Relaxed structures: AgAlO2

In AgAlO2, one Al atom in 7 was replaced by Mo or Ru. All runs used one cell of 28 atoms, in which the atoms and the lattice relaxed.

Mo substituting for Al in AgAlO2 (R-3m), 1 in 7, spin-polarized, relaxed in HSE06 (VASP):
{"group": "R-3", "cell": {"a": 7.773, "c": 18.364}, "sites": [["Ag", "3b", 0, 0, 0.5], ["Ag", "18f", 0.0478, 0.8077, 0.167], ["Al", "18f", 0.0424, 0.8104, 0.6668], ["Mo", "3a", 0, 0, 0], ["O", "6c", 0, 0, 0.3845], ["O", "18f", 0.0453, 0.8087, 0.2812], ["O", "18f", 0.0526, 0.7928, 0.053]]}

Mo substituting for Al in AgAlO2 (R-3m), 1 in 7, spin-polarized, relaxed in PBEsol (Quantum ESPRESSO):
{"group": "R-3", "cell": {"a": 7.727, "c": 18.435}, "sites": [["Ag", "3a", 0, 0, 0], ["Ag", "18f", 0.0473, 0.24, 0.6674], ["Al", "18f", 0.0428, 0.2326, 0.1666], ["Mo", "3b", 0, 0, 0.5], ["O", "6c", 0, 0, 0.1147], ["O", "18f", 0.0445, 0.2364, 0.7816], ["O", "18f", 0.0517, 0.2561, 0.5535]]}

Mo substituting for Al in AgAlO2 (R-3m), 1 in 7, spin-polarized, relaxed in r2SCAN (VASP):
{"group": "R-3", "cell": {"a": 7.745, "c": 18.437}, "sites": [["Ag", "3b", 0, 0, 0.5], ["Ag", "18f", 0.0476, 0.8075, 0.1672], ["Al", "18f", 0.0423, 0.8104, 0.6667], ["Mo", "3a", 0, 0, 0], ["O", "6c", 0, 0, 0.3845], ["O", "18f", 0.0448, 0.8084, 0.2815], ["O", "18f", 0.0526, 0.7924, 0.0531]]}

Ru substituting for Al in AgAlO2 (R-3m), 1 in 7, spin-polarized, relaxed in HSE06 (VASP):
{"group": "R-3", "cell": {"a": 7.731, "c": 18.349}, "sites": [["Ag", "3b", 0, 0, 0.5], ["Ag", "18f", 0.0476, 0.8085, 0.1669], ["Al", "18f", 0.0442, 0.8101, 0.6668], ["O", "6c", 0, 0, 0.3848], ["O", "18f", 0.046, 0.8089, 0.2812], ["O", "18f", 0.0514, 0.7967, 0.0526], ["Ru", "3a", 0, 0, 0]]}

Ru substituting for Al in AgAlO2 (R-3m), 1 in 7, spin-polarized, relaxed in PBEsol (Quantum ESPRESSO):
{"group": "R-3", "cell": {"a": 7.686, "c": 18.406}, "sites": [["Ag", "3a", 0, 0, 0], ["Ag", "18f", 0.0469, 0.2393, 0.6673], ["Al", "18f", 0.0446, 0.2347, 0.1665], ["O", "6c", 0, 0, 0.1144], ["O", "18f", 0.0452, 0.2369, 0.7815], ["O", "18f", 0.0506, 0.2515, 0.5535], ["Ru", "3b", 0, 0, 0.5]]}

Ru substituting for Al in AgAlO2 (R-3m), 1 in 7, spin-polarized, relaxed in r2SCAN (VASP):
{"group": "R-3", "cell": {"a": 7.706, "c": 18.41}, "sites": [["Ag", "3b", 0, 0, 0.5], ["Ag", "18f", 0.0475, 0.8084, 0.167], ["Al", "18f", 0.0441, 0.81, 0.6667], ["O", "6c", 0, 0, 0.3848], ["O", "18f", 0.0455, 0.8086, 0.2814], ["O", "18f", 0.0516, 0.7957, 0.0528], ["Ru", "3a", 0, 0, 0]]}
